Relaxed structures from a DFT study of these cases:
- N on O's site with added F near the interface of amorphous SiO2 on amorphous InGaZnO4 (model 2)
- N on O's site near the interface of amorphous SiO2 on amorphous InGaZnO4 (model 2)

They can include metastable forms and reference structures, such as a clean host or a free molecule. Learned potentials proposed many of the starting structures, and made any amorphous part.

A periodic cell (FGa20In20NO149Si35Zn20), relaxed in r2SCAN:
246
Lattice="11 0 0 0 11 0 0 0 26.7144" pbc="T T T"
In 0.031 9.053 0.003
O 7.027 1.508 0.111
In 8.476 5.885 0.136
O 3.583 9.055 0.111
Zn 9.049 1.204 0.212
O 7.297 4.013 0.488
Zn 10.738 3.571 0.589
O 6.699 6.962 0.666
O 6.816 9.547 0.846
Zn 5.937 0.244 0.949
O 9.788 10.576 0.948
Ga 2.601 10.538 1.044
Zn 2.674 7.553 1.163
O 9.764 7.816 1.22
Zn 2.336 2.603 1.67
O 3.946 6.245 1.666
O 1.511 9.179 1.735
O 4.271 0.073 1.758
O 9.56 2.458 1.764
O 1.028 4.122 1.996
O 1.674 0.87 2.084
O 9.08 5.381 2.15
In 8.52 9.267 2.185
Zn 10.629 0.777 2.371
Zn 10.645 6.627 2.448
In 7.915 3.516 2.542
In 5.733 6.685 2.512
O 1.488 6.866 2.946
O 3.498 3.316 2.963
In 2.837 5.257 3.169
O 6.647 2.017 3.297
O 7.47 7.718 3.304
Ga 4.613 10.308 3.425
O 6.681 5.023 3.493
Ga 1.732 8.62 3.544
O 8.979 10.842 3.499
O 3.627 8.775 3.715
In 0 3.714 3.759
O 6.399 10.24 3.765
Zn 4.864 2.414 3.943
Ga 8.371 6.074 4.043
O 0.206 1.729 4.144
Zn 1.994 0.967 4.166
Ga 7.421 0.71 4.378
O 4.473 6.275 4.392
O 10.056 6.815 4.417
O 1.047 10.104 4.425
O 3.917 0.648 4.487
O 9.104 4.139 4.456
Zn 10.133 0.224 5.042
Zn 6.968 8.678 5.036
O 1.547 4.691 5.051
Ga 5.785 5.105 5.214
Ga 3.821 7.725 5.447
O 4.579 3.651 5.505
O 8.661 1.418 5.613
O 7.159 6.57 5.596
O 1.848 7.9 5.571
Ga 2.788 3.618 6.036
O 5.175 8.964 5.992
In 0.248 6.458 6.091
O 8.236 9.703 6.137
O 6.22 1.051 6.236
O 2.325 1.834 6.209
Ga 1.336 9.696 6.221
In 9.001 3.295 6.448
In 4.455 0.07 6.496
O 6.974 4.244 6.475
O 0.082 0.022 6.716
O 4.219 6.651 7.003
O 9.553 5.356 7.12
O 2.852 9.945 7.176
Zn 7.882 0.415 7.268
Zn 6.146 2.705 7.323
Ga 7.741 5.845 7.28
Ga 0.886 1.529 7.37
O 10.851 3.032 7.483
Zn 5.627 7.899 7.614
Ga 8.726 8.825 7.646
O 2.91 4.025 7.832
N 10.431 7.933 7.774
O 1.313 6.114 8.003
F 0.554 9.037 7.959
O 7.505 7.527 8.115
O 8.057 2.222 8.174
Ga 3.14 5.84 8.236
Zn 0.081 4.61 8.515
O 4.424 0.621 8.612
Zn 3.323 2.412 8.835
O 8.159 10.075 8.92
O 1.639 1.286 9.045
O 7.275 5.147 9.036
O 5.415 3.058 9.053
O 5.146 8.712 9.238
In 3.376 9.776 9.19
Ga 0.528 7.38 9.416
O 4.211 5.794 9.767
O 2.383 7.788 9.772
Ga 8.558 2.371 9.921
Ga 5.677 4.654 9.902
O 10.445 5.906 9.868
O 9.98 1.218 10.087
Ga 8.646 5.601 10.163
Zn 9.566 10.353 10.247
In 5.27 1.329 10.437
In 6.796 8.824 10.449
Ga 0.679 1.797 10.526
O 10.881 8.848 10.643
O 3.61 2.546 10.818
O 0.966 3.606 10.898
O 8.981 3.917 10.892
O 7.263 1.816 11.146
Ga 3.656 7.075 11.135
O 3.175 10.515 11.088
O 8.024 7.001 11.184
O 5.793 10.546 11.429
Ga 2.678 3.818 11.655
O 6.019 4.679 11.709
O 8.401 9.637 11.724
In 1.385 9.855 11.818
O 5.336 7.786 11.898
Zn 10.565 4.509 12.007
O 0.78 0.907 12.132
O 2.984 5.597 12.19
In 9.614 7.977 12.363
Zn 7.143 3.313 12.544
O 2.747 8.182 12.461
In 7.332 0.225 12.69
O 10.801 6.298 12.65
In 6.718 6.323 12.814
In 4.274 9.675 12.8
Zn 1.425 6.978 13.265
O 2.582 3.349 13.436
O 0.28 8.951 13.498
O 6.165 1.966 13.588
O 8.078 4.667 13.645
O 10.37 3.402 13.729
O 8.883 0.643 13.913
In 0.964 1.986 13.892
O 8.175 7.473 13.902
O 2.386 10.477 13.886
In 3.454 5.035 14.238
O 5.615 10.564 14.181
O 5.257 6.182 14.409
Si 1.115 9.831 14.617
Si 9.193 4.045 14.67
Si 5.583 1.08 14.815
O 0.113 0.043 15.072
O 2.151 6.46 15.121
Si 9.466 10.934 15.205
O 4.097 1.523 15.264
Si 8.14 8.051 15.414
O 8.972 9.416 15.368
O 8.373 2.984 15.577
O 4.005 8.205 15.612
O 1.605 2.47 15.743
Si 5.28 7.208 15.698
O 9.873 5.042 15.783
O 6.56 8.156 15.772
O 1.441 8.902 15.888
O 6.54 1.186 16.129
Si 2.518 7.724 16.098
Si 3.126 2.434 16.159
O 3.873 3.99 16.167
O 9.105 0.677 16.586
Si 7.962 1.812 16.594
O 8.769 7.192 16.605
O 5.121 6.208 16.96
Si 9.401 5.811 17.131
Si 4.664 4.737 17.443
O 3.158 1.991 17.695
O 2.597 7.454 17.672
O 5.931 3.885 17.887
O 8.289 4.988 17.957
O 7.939 2.355 18.112
O 10.572 6.189 18.18
O 0.739 0.81 18.398
Si 7.403 3.798 18.574
O 3.651 4.85 18.668
Si 1.999 1.803 18.797
Si 2.587 7.926 19.222
O 9.854 9.798 19.243
O 1.379 3.22 19.261
O 3.008 9.469 19.446
Si 10.85 0.067 19.55
Si 10.861 6.58 19.734
O 1.124 7.579 19.786
O 2.871 1.106 19.973
O 3.636 7.055 20.068
O 7.383 3.884 20.177
Si 3.809 5.463 20.17
O 9.94 1.162 20.346
O 9.681 7.451 20.439
O 0.146 5.189 20.532
Si 2.556 10.619 20.511
Si 9.282 9.016 20.595
O 0.96 10.501 20.601
Si 1.263 4.016 20.668
O 5.279 5.275 20.732
O 7.69 9.084 20.949
O 2.674 4.731 21.046
Si 6.496 4.473 21.397
Si 9.394 0.621 21.783
O 0.978 2.882 21.781
O 9.819 10.008 21.821
O 7.77 0.579 21.861
O 3.193 10.51 21.961
O 5.847 3.253 22.224
Si 7.238 10.056 22.202
O 7.326 5.487 22.305
O 5.649 9.914 22.3
O 10.035 1.537 22.943
Si 4.398 10.642 23.005
Si 0.457 2.288 23.18
O 8.81 7.457 23.336
O 4.877 1.129 23.396
O 9.641 5.044 23.385
Si 8.278 5.928 23.536
Si 5.313 2.659 23.605
O 7.855 9.791 23.686
O 1.397 1.248 24.01
O 3.965 3.405 24.166
O 0.463 3.504 24.225
O 0.985 6.021 24.22
Si 8.892 8.723 24.346
O 3.868 9.943 24.348
Si 10.8 4.938 24.479
O 6.484 2.879 24.716
O 3.273 7.36 24.756
O 10.342 9.216 24.78
O 7.623 5.704 24.963
Si 2.092 6.404 25.334
Si 4.037 8.682 25.327
O 5.628 8.39 25.364
Si 1.241 1.298 25.639
Si 3.496 3.566 25.702
O 8.198 8.266 25.766
O 2.774 4.996 25.895
O 10.28 4.975 26.033
O 10.831 1.863 26.2
O 2.42 2.395 26.23
O 1.579 10.83 26.217
Si 6.417 2.978 26.339
O 1.33 7.2 26.514
Si 6.758 8.314 26.489
O 4.804 3.235 26.645

A periodic cell (FGa20In20NO149Si35Zn20), relaxed in r2SCAN:
246
Lattice="11 0 0 0 11 0 0 0 26.7144" pbc="T T T"
In 0.006 9.018 0.044
O 6.992 1.443 0.117
In 8.425 5.776 0.094
O 3.53 9.032 0.146
Zn 9.024 1.137 0.186
O 7.258 3.944 0.531
Zn 10.737 3.501 0.607
O 6.738 6.907 0.736
O 6.799 9.478 0.894
Zn 5.912 0.176 0.964
O 9.755 10.528 0.958
Ga 2.565 10.503 1.089
Zn 2.673 7.544 1.231
O 9.742 7.781 1.27
O 9.535 2.376 1.735
Zn 2.376 2.552 1.694
O 3.985 6.225 1.663
O 4.249 0.04 1.778
O 1.437 9.188 1.819
O 1.027 4.053 2.008
O 1.654 0.844 2.128
O 9.108 5.298 2.086
In 8.495 9.204 2.234
Zn 10.608 0.746 2.347
Zn 10.729 6.538 2.337
In 7.922 3.405 2.574
In 5.742 6.646 2.574
O 3.577 3.312 2.916
O 1.516 6.832 2.884
In 2.857 5.229 3.159
O 6.635 1.968 3.356
Ga 4.586 10.245 3.443
O 7.492 7.624 3.454
O 8.919 10.803 3.486
O 6.785 5.047 3.617
Ga 1.652 8.578 3.627
O 3.557 8.741 3.671
In 0.102 3.645 3.829
Ga 8.513 5.96 3.819
O 6.375 10.163 3.77
Zn 4.842 2.369 3.976
Zn 1.958 0.841 4.218
O 0.197 1.639 4.188
Ga 7.369 0.64 4.45
O 9.16 4.025 4.401
O 4.473 6.234 4.388
O 10.1 6.68 4.401
O 3.879 0.604 4.476
O 0.92 10.012 4.67
Zn 10.12 0.106 4.975
O 1.626 4.635 5.006
Zn 6.893 8.656 5.124
Ga 5.78 5.125 5.296
Ga 3.759 7.671 5.425
O 4.637 3.632 5.541
O 1.85 7.73 5.469
O 8.681 1.279 5.66
O 5.025 8.989 5.967
Ga 2.861 3.687 6.061
O 6.639 6.707 6.117
O 6.181 0.97 6.216
O 2.428 1.862 6.197
In 0.116 6.463 6.235
O 8.226 9.584 6.18
In 9.014 3.213 6.414
O 7.052 4.197 6.408
Ga 1.162 9.3 6.447
In 4.328 0.048 6.502
O 0.167 0.209 6.783
O 3.963 6.654 7.027
O 9.496 5.288 7.156
Zn 7.793 0.328 7.316
Zn 6.151 2.678 7.278
O 2.667 9.945 7.25
Ga 1.089 1.778 7.429
O 10.868 3.087 7.432
Ga 7.69 5.769 7.353
N 10.855 8.351 7.428
Zn 5.557 7.729 7.505
Ga 9.023 8.805 7.633
O 2.846 4.086 7.845
F 10.208 0.142 7.888
O 8.033 2.231 8.141
O 1.062 6.033 8.205
Ga 2.938 5.935 8.351
O 8.106 7.377 8.381
O 4.415 0.617 8.579
Zn 10.906 4.559 8.724
Zn 3.389 2.544 8.898
O 8.253 10.061 8.886
O 5.403 3.053 9.008
O 1.676 1.477 9.116
O 7.147 5.204 9.093
O 5.354 8.715 9.067
Ga 0.584 7.86 9.197
In 3.502 9.716 9.172
O 2.518 7.776 9.551
Ga 8.552 2.674 9.836
O 4.113 5.744 9.814
Ga 8.659 6.164 9.834
Ga 5.603 4.634 9.947
O 9.44 4.361 10.18
O 10.296 7.021 10.236
O 0.389 9.563 10.156
Zn 9.713 10.555 10.155
O 9.911 1.5 10.261
In 6.959 8.917 10.339
In 5.248 1.318 10.443
Ga 0.649 1.992 10.547
O 3.712 2.687 10.867
O 1.015 3.807 10.858
O 7.297 2.129 11.118
Ga 3.652 7.095 11.117
O 3.457 10.612 11.056
O 7.851 7.109 11.205
O 6.042 10.609 11.352
O 8.65 9.713 11.627
Ga 2.71 3.924 11.68
O 5.868 4.744 11.774
In 1.545 10.116 11.77
Zn 10.553 4.681 11.922
O 5.279 7.864 11.86
O 0.926 1.116 12.123
O 2.954 5.699 12.246
In 9.646 7.933 12.253
O 2.697 8.279 12.292
In 7.564 0.379 12.512
Zn 6.9 3.39 12.672
In 6.664 6.413 12.793
In 4.38 9.654 12.758
O 10.766 6.3 12.869
Zn 1.445 7.067 13.189
O 0.299 9.045 13.349
O 6.163 1.854 13.52
O 2.589 3.426 13.453
O 8.059 4.732 13.535
O 10.326 3.473 13.623
O 2.437 10.491 13.82
O 8.976 0.753 13.864
In 0.937 2.119 13.91
O 8.155 7.562 13.855
O 5.608 10.486 14.196
In 3.451 5.101 14.27
O 5.264 6.237 14.429
Si 1.133 9.861 14.514
Si 9.156 4.106 14.584
Si 5.598 0.998 14.784
O 0.16 0.083 15.01
O 2.162 6.528 15.096
Si 9.517 0 15.153
O 4.138 1.532 15.252
O 8.949 9.513 15.332
O 8.286 3.041 15.45
Si 8.164 8.116 15.371
O 4.025 8.254 15.643
Si 5.295 7.25 15.73
O 1.627 2.486 15.758
O 9.835 5.035 15.752
O 6.6 8.157 15.825
O 1.439 8.944 15.803
O 6.587 1.157 16.074
Si 3.155 2.428 16.15
Si 2.518 7.784 16.077
O 3.875 3.997 16.163
O 9.182 0.797 16.511
Si 7.977 1.868 16.51
O 8.878 7.265 16.529
O 5.094 6.231 16.975
Si 9.392 5.85 17.085
Si 4.645 4.753 17.439
O 3.176 1.966 17.685
O 2.552 7.511 17.654
O 5.908 3.894 17.877
O 8.22 5.088 17.903
O 7.973 2.437 18.02
O 10.557 6.159 18.167
O 0.755 0.784 18.411
Si 7.396 3.849 18.524
O 3.625 4.843 18.662
Si 2.022 1.778 18.793
Si 2.569 7.922 19.219
O 1.393 3.192 19.259
O 9.875 9.775 19.256
O 2.989 9.458 19.476
Si 10.858 0.055 19.564
Si 10.849 6.547 19.721
O 1.117 7.54 19.791
O 2.892 1.089 19.978
O 3.634 7.046 20.043
O 7.377 3.892 20.133
Si 3.791 5.453 20.163
O 9.923 1.137 20.35
O 9.674 7.423 20.434
O 0.125 5.15 20.518
Si 2.558 10.614 20.539
Si 9.287 8.99 20.598
O 0.96 10.518 20.64
Si 1.256 3.99 20.662
O 5.255 5.244 20.735
O 2.653 4.73 21.044
O 7.694 9.058 20.954
Si 6.492 4.451 21.372
Si 9.393 0.592 21.792
O 0.982 2.855 21.779
O 9.818 9.978 21.832
O 7.77 0.546 21.891
O 3.193 10.498 21.991
O 5.87 3.232 22.229
Si 7.24 10.019 22.214
O 7.333 5.468 22.271
O 5.649 9.883 22.312
O 10.04 1.51 22.947
Si 4.406 10.615 23.027
Si 0.466 2.256 23.179
O 4.888 1.105 23.407
O 9.622 4.984 23.402
O 8.814 7.405 23.358
Si 8.264 5.879 23.524
Si 5.319 2.638 23.607
O 7.845 9.736 23.702
O 1.397 1.209 24.015
O 3.964 3.379 24.168
O 0.483 3.476 24.224
O 0.945 6.006 24.27
Si 8.878 8.671 24.369
O 3.899 9.914 24.381
Si 10.786 4.89 24.494
O 6.478 2.847 24.734
O 3.223 7.347 24.792
O 10.321 9.169 24.818
O 7.57 5.644 24.934
Si 2.061 6.375 25.382
O 5.589 8.307 25.446
Si 4.008 8.651 25.37
Si 1.228 1.256 25.642
Si 3.475 3.528 25.701
O 8.172 8.199 25.781
O 2.757 4.96 25.907
O 10.251 4.903 26.046
O 10.809 1.816 26.184
O 2.4 2.358 26.234
O 1.559 10.796 26.247
Si 6.385 2.916 26.356
Si 6.75 8.247 26.535
O 4.777 3.184 26.649
O 1.31 7.155 26.582

A periodic cell (FGa20In20NO149Si35Zn20), relaxed in r2SCAN:
246
Lattice="11 0 0 0 11 0 0 0 26.7144" pbc="T T T"
In 0.022 9.059 0.017
In 8.42 5.808 0.056
O 3.56 9.048 0.132
Zn 9.048 1.188 0.229
O 7.025 1.474 0.164
Zn 10.779 3.533 0.535
O 7.264 3.977 0.512
O 6.741 6.938 0.734
O 6.843 9.514 0.877
Zn 5.943 0.201 1.012
O 9.78 10.573 0.975
Ga 2.59 10.511 1.071
Zn 2.684 7.557 1.196
O 9.758 7.842 1.24
O 4.004 6.264 1.644
Zn 2.424 2.54 1.69
O 4.262 0.052 1.781
O 9.594 2.464 1.776
O 1.469 9.168 1.76
O 1.093 4.083 1.913
O 9.115 5.357 2.046
O 1.677 0.848 2.101
In 8.527 9.253 2.244
Zn 10.748 6.594 2.273
Zn 10.636 0.73 2.381
In 7.906 3.473 2.552
In 5.742 6.723 2.582
O 3.609 3.34 2.901
O 1.523 6.826 2.914
In 2.898 5.243 3.125
O 6.615 2.037 3.325
O 7.502 7.695 3.442
Ga 4.584 10.295 3.467
O 8.934 10.847 3.519
In 0.033 3.607 3.619
O 6.785 5.118 3.611
Ga 1.663 8.604 3.585
O 3.571 8.773 3.668
O 6.386 10.232 3.746
Ga 8.521 6.023 3.782
Zn 4.841 2.429 4.026
O 0.209 1.675 4.146
Zn 1.941 0.845 4.238
O 9.179 4.112 4.349
O 10.096 6.824 4.309
Ga 7.359 0.72 4.417
O 4.469 6.301 4.384
O 3.87 0.664 4.48
O 0.96 10.038 4.524
Zn 10.097 0.195 5.048
O 1.587 4.606 4.962
Zn 6.938 8.743 5.119
Ga 5.774 5.206 5.312
Ga 3.746 7.776 5.424
O 1.788 7.839 5.482
O 8.627 1.401 5.621
O 4.598 3.715 5.569
In 0.371 6.224 5.828
O 5.065 9.068 5.932
Ga 2.813 3.678 6.124
O 6.702 6.797 6.096
O 6.171 1.032 6.208
O 8.284 9.628 6.234
O 2.429 1.875 6.306
In 9.039 3.286 6.387
O 7.079 4.277 6.381
Ga 1.125 9.556 6.402
In 4.313 0.133 6.518
O 0.097 0.153 6.663
O 9.595 5.364 6.924
O 4.024 6.727 6.98
Zn 6.177 2.753 7.245
O 2.743 9.881 7.204
Zn 7.841 0.412 7.301
Ga 7.815 5.881 7.286
Ga 0.91 1.591 7.391
O 10.875 3.108 7.439
Zn 5.613 7.801 7.452
O 1.145 6.287 7.803
Ga 8.988 8.915 7.757
O 2.764 4.196 7.887
N 10.976 8.844 7.955
O 8.036 2.257 8.146
Ga 2.977 6.054 8.301
Zn 0.021 4.739 8.444
O 8.305 7.362 8.412
O 4.412 0.58 8.606
F 0.274 10.084 8.765
Zn 3.286 2.573 8.881
O 5.345 3.09 8.947
O 7.152 5.257 8.971
O 8.205 10.127 8.956
O 1.644 1.46 9.073
O 5.346 8.668 9.068
In 3.498 9.68 9.145
Ga 0.547 7.574 9.36
O 2.446 7.686 9.632
O 4.161 5.803 9.767
O 10.508 6.093 9.794
Ga 8.542 2.515 9.89
Ga 5.626 4.672 9.859
Ga 8.641 5.914 9.924
O 9.935 1.337 10.16
Zn 9.587 10.454 10.339
In 5.281 1.355 10.364
In 6.871 8.87 10.428
Ga 0.648 1.876 10.548
O 9.012 4.144 10.632
O 3.675 2.607 10.845
O 10.886 8.816 10.803
O 0.97 3.653 10.981
O 3.191 10.436 11.023
O 7.243 1.932 11.124
Ga 3.666 7.019 11.171
O 8 7.075 11.207
O 5.818 10.578 11.363
Ga 2.682 3.812 11.714
O 5.956 4.722 11.675
O 8.418 9.692 11.761
Zn 10.471 4.589 11.912
O 5.319 7.822 11.861
In 1.395 9.891 11.85
O 0.814 0.939 12.129
O 2.99 5.587 12.24
In 9.614 7.993 12.408
O 2.717 8.158 12.398
Zn 7.001 3.351 12.559
In 7.328 0.288 12.658
O 10.755 6.288 12.714
In 4.291 9.654 12.742
In 6.712 6.343 12.783
Zn 1.39 6.996 13.266
O 2.594 3.344 13.494
O 6.122 1.955 13.585
O 8.025 4.678 13.6
O 0.302 8.92 13.565
O 10.309 3.422 13.677
O 8.893 0.675 13.886
In 0.905 2.048 13.885
O 8.147 7.486 13.918
O 2.409 10.438 13.86
O 5.608 10.547 14.14
In 3.437 5.061 14.276
O 5.255 6.209 14.401
Si 9.14 4.057 14.627
Si 1.138 9.837 14.638
Si 5.557 1.048 14.806
O 0.122 0.057 15.044
O 2.141 6.502 15.136
Si 9.473 10.955 15.173
O 4.076 1.485 15.275
Si 8.14 8.07 15.425
O 8.95 9.448 15.354
O 8.303 2.998 15.526
O 4.019 8.214 15.646
Si 5.286 7.207 15.711
O 1.57 2.443 15.753
O 9.819 5.035 15.76
O 6.569 8.146 15.828
O 1.484 8.963 15.946
O 6.536 1.15 16.106
Si 3.096 2.408 16.149
Si 2.528 7.75 16.124
O 3.844 3.967 16.169
O 9.122 0.716 16.548
Si 7.947 1.816 16.553
O 8.818 7.227 16.604
O 5.103 6.178 16.951
Si 9.375 5.81 17.114
Si 4.634 4.715 17.441
O 3.136 1.961 17.688
O 2.601 7.441 17.693
O 5.893 3.854 17.891
O 8.225 5.015 17.924
O 7.936 2.365 18.07
O 10.549 6.13 18.183
O 0.723 0.768 18.406
Si 7.379 3.795 18.544
O 3.62 4.835 18.667
Si 1.984 1.765 18.792
Si 2.572 7.895 19.245
O 1.358 3.181 19.256
O 9.845 9.758 19.256
O 2.994 9.434 19.486
Si 10.835 0.032 19.561
Si 10.842 6.536 19.731
O 1.101 7.54 19.787
O 2.858 1.075 19.973
O 3.61 7.017 20.1
O 7.375 3.859 20.15
Si 3.784 5.424 20.176
O 9.915 1.121 20.354
O 9.663 7.408 20.442
O 0.129 5.148 20.538
Si 2.539 10.597 20.533
Si 9.269 8.974 20.603
O 0.942 10.482 20.624
Si 1.243 3.972 20.664
O 5.252 5.217 20.735
O 2.654 4.681 21.05
O 7.676 9.04 20.957
Si 6.498 4.444 21.377
Si 9.377 0.579 21.793
O 0.957 2.833 21.772
O 9.8 9.965 21.836
O 7.754 0.535 21.882
O 3.171 10.501 21.988
O 7.34 5.488 22.243
Si 7.221 10.011 22.208
O 5.894 3.231 22.25
O 5.629 9.877 22.293
O 10.019 1.498 22.953
Si 4.393 10.614 23.013
Si 0.445 2.248 23.176
O 8.828 7.42 23.343
O 4.884 1.1 23.395
O 9.637 5.009 23.363
Si 8.274 5.895 23.495
Si 5.33 2.626 23.613
O 7.82 9.734 23.699
O 1.386 1.208 24.007
O 3.981 3.38 24.167
O 0.466 3.477 24.211
O 0.976 6.003 24.24
Si 8.877 8.685 24.356
O 3.89 9.911 24.366
Si 10.796 4.909 24.458
O 6.487 2.816 24.746
O 3.253 7.34 24.794
O 10.313 9.209 24.802
O 7.573 5.642 24.899
Si 2.079 6.373 25.367
O 5.615 8.338 25.432
Si 4.03 8.656 25.358
Si 1.235 1.259 25.634
Si 3.487 3.527 25.697
O 8.187 8.187 25.767
O 2.766 4.956 25.899
O 10.252 4.938 26.007
O 10.819 1.828 26.181
O 2.415 2.351 26.215
O 1.563 10.796 26.232
Si 6.395 2.922 26.365
Si 6.769 8.277 26.531
O 1.316 7.153 26.56
O 4.785 3.185 26.654

A periodic cell (FGa20In20NO149Si35Zn20), relaxed in r2SCAN:
246
Lattice="11 0 0 0 11 0 0 0 26.7144" pbc="T T T"
O 7.007 1.494 0.133
In 8.421 5.857 0.097
In 0.025 9.077 0.051
O 3.543 9.092 0.145
Zn 9.035 1.227 0.236
O 7.29 3.987 0.476
Zn 10.729 3.583 0.607
O 6.661 6.946 0.656
O 6.808 9.541 0.846
Zn 5.903 0.22 0.942
O 9.766 10.607 1.005
Ga 2.568 10.556 1.119
Zn 2.631 7.603 1.229
O 9.743 7.863 1.239
Zn 2.344 2.574 1.728
O 3.908 6.272 1.657
O 4.25 0.115 1.785
O 9.56 2.459 1.802
O 1.473 9.217 1.833
O 1.019 4.082 2.017
O 9.054 5.397 2.104
O 1.642 0.872 2.198
In 8.483 9.271 2.215
Zn 10.622 6.62 2.407
Zn 10.583 0.761 2.461
In 7.894 3.513 2.542
In 5.693 6.687 2.508
O 3.576 3.375 2.883
O 1.451 6.879 2.921
In 2.804 5.272 3.16
O 7.431 7.72 3.286
O 6.637 2.042 3.364
Ga 4.612 10.319 3.443
O 6.67 5.029 3.474
O 9.008 10.856 3.524
Ga 1.696 8.616 3.665
O 3.616 8.803 3.707
O 6.418 10.255 3.722
In 0 3.632 3.773
Zn 4.819 2.414 3.947
Ga 8.338 6.074 4.003
O 0.132 1.643 4.229
Zn 1.916 0.86 4.345
O 10.006 6.843 4.35
Ga 7.379 0.72 4.438
O 9.092 4.118 4.402
O 4.464 6.274 4.386
O 3.887 0.646 4.511
O 0.911 10.017 4.66
O 1.538 4.663 4.976
Zn 6.994 8.678 5.028
Zn 10.074 0.032 5.176
Ga 5.763 5.106 5.203
O 4.559 3.646 5.518
Ga 3.846 7.744 5.456
O 1.923 7.791 5.484
O 7.123 6.578 5.568
O 8.668 1.356 5.665
In 0.229 6.486 5.979
O 5.219 9.005 5.964
O 8.383 9.666 6.02
Ga 2.765 3.686 6.053
O 6.226 0.973 6.232
O 2.284 1.893 6.189
In 8.972 3.298 6.402
O 6.972 4.239 6.429
In 4.391 0.039 6.511
Ga 1.102 9.458 6.521
O 0.019 0.041 6.906
O 9.531 5.373 6.991
O 4.293 6.728 7.022
O 2.795 9.829 7.137
Ga 7.75 5.875 7.233
Zn 7.898 0.39 7.328
Zn 6.139 2.682 7.252
Ga 0.872 1.595 7.387
O 10.807 3.087 7.403
N 10.84 8.32 7.496
Ga 8.983 8.814 7.536
Zn 5.74 7.959 7.592
O 2.902 4.227 7.813
O 1.266 6.097 7.789
O 7.667 7.588 8.036
O 7.998 2.253 8.164
Ga 3.104 6.108 8.277
Zn 10.992 4.703 8.406
O 4.367 0.648 8.576
O 8.318 10.071 8.801
Zn 3.404 2.674 8.863
O 5.354 3.099 8.945
O 1.696 1.799 9.009
O 7.255 5.212 8.987
Ga 0.506 7.614 9.208
O 5.218 8.769 9.213
In 3.364 9.771 9.171
O 2.447 7.647 9.52
F 1.295 10.33 9.49
O 10.402 6.113 9.637
O 4.245 5.808 9.767
Ga 8.533 2.415 9.912
Ga 5.69 4.661 9.874
O 9.983 1.282 10.066
Ga 8.669 5.69 10.076
Zn 9.707 10.361 10.161
In 6.893 8.848 10.408
In 5.133 1.205 10.485
Ga 0.661 1.912 10.507
O 10.857 8.753 10.656
O 3.737 2.718 10.832
O 9.05 3.999 10.764
O 0.962 3.687 11.004
O 7.199 1.887 11.106
Ga 3.735 7.056 11.11
O 3.397 10.626 11.108
O 8.026 7.039 11.154
O 5.928 10.515 11.417
Ga 2.673 3.875 11.696
O 6.047 4.717 11.675
O 8.493 9.693 11.655
In 1.454 9.959 11.672
O 5.363 7.796 11.906
Zn 10.505 4.522 12.048
O 0.85 0.972 12.079
O 3.017 5.646 12.225
O 2.733 8.238 12.234
In 9.66 8 12.32
In 7.416 0.267 12.637
Zn 7.051 3.321 12.563
O 10.801 6.296 12.643
In 6.759 6.345 12.796
In 4.341 9.657 12.775
Zn 1.463 7.009 13.131
O 0.35 8.977 13.405
O 2.638 3.357 13.46
O 6.177 1.933 13.595
O 8.092 4.662 13.606
O 10.364 3.386 13.741
O 2.458 10.471 13.814
O 8.932 0.682 13.889
In 0.988 2.009 13.87
O 8.211 7.504 13.876
O 5.656 10.529 14.174
In 3.484 5.056 14.261
O 5.307 6.177 14.408
Si 1.171 9.841 14.528
Si 9.179 4.036 14.664
Si 5.617 1.03 14.821
O 0.167 0.054 14.998
O 2.173 6.507 15.049
Si 9.523 10.957 15.169
O 4.142 1.491 15.298
O 9.004 9.447 15.346
Si 8.185 8.071 15.393
O 8.319 2.996 15.554
O 4.05 8.203 15.595
O 1.633 2.442 15.73
Si 5.323 7.204 15.696
O 9.859 5.019 15.788
O 6.608 8.143 15.781
O 1.486 8.939 15.826
Si 2.543 7.749 16.05
O 6.591 1.123 16.128
Si 3.151 2.413 16.158
O 3.884 3.979 16.163
O 9.186 0.721 16.548
Si 7.99 1.804 16.578
O 8.837 7.214 16.577
O 5.137 6.198 16.954
Si 9.396 5.812 17.125
Si 4.672 4.729 17.436
O 2.591 7.465 17.627
O 3.16 1.995 17.704
O 5.926 3.857 17.883
O 8.25 5.015 17.939
O 7.97 2.361 18.093
O 10.556 6.154 18.197
O 0.738 0.817 18.41
Si 7.403 3.794 18.558
O 3.653 4.848 18.657
Si 2.004 1.803 18.807
Si 2.583 7.928 19.18
O 1.387 3.22 19.282
O 9.842 9.807 19.259
O 2.998 9.472 19.413
Si 10.849 0.071 19.559
Si 10.863 6.574 19.739
O 1.125 7.575 19.753
O 2.872 1.098 19.983
O 3.635 7.064 20.029
O 7.376 3.867 20.164
Si 3.817 5.474 20.152
O 9.946 1.166 20.365
O 9.693 7.456 20.452
Si 2.555 10.603 20.501
O 0.162 5.195 20.556
Si 9.286 9.019 20.613
O 0.958 10.49 20.601
Si 1.28 4.021 20.685
O 5.292 5.299 20.707
O 2.694 4.742 21.045
O 7.694 9.083 20.976
Si 6.5 4.488 21.379
Si 9.402 0.623 21.802
O 1.005 2.89 21.807
O 9.825 10.01 21.841
O 7.777 0.58 21.89
O 3.192 10.46 21.95
O 5.832 3.301 22.241
Si 7.241 10.057 22.226
O 7.359 5.507 22.258
O 5.652 9.919 22.334
O 10.047 1.546 22.956
Si 4.38 10.644 23.006
Si 0.47 2.294 23.2
O 4.828 1.154 23.344
O 9.645 5.033 23.388
O 8.841 7.452 23.354
Si 8.286 5.924 23.515
Si 5.28 2.672 23.6
O 7.854 9.782 23.709
O 1.391 1.247 24.047
O 3.938 3.412 24.187
O 0.479 3.514 24.244
O 0.967 6.042 24.258
Si 8.888 8.716 24.37
O 3.849 9.978 24.369
Si 10.797 4.94 24.493
O 6.453 2.84 24.719
O 3.239 7.393 24.794
O 10.319 9.24 24.835
O 7.589 5.682 24.92
Si 2.071 6.425 25.377
O 5.592 8.418 25.389
Si 4.001 8.718 25.359
Si 1.22 1.312 25.672
Si 3.473 3.575 25.725
O 8.172 8.225 25.768
O 2.756 5.01 25.92
O 10.255 4.972 26.041
O 10.801 1.879 26.212
O 2.397 2.404 26.266
Si 6.391 2.955 26.34
O 1.541 10.854 26.291
Si 6.735 8.305 26.495
O 1.306 7.221 26.557
O 4.788 3.234 26.654
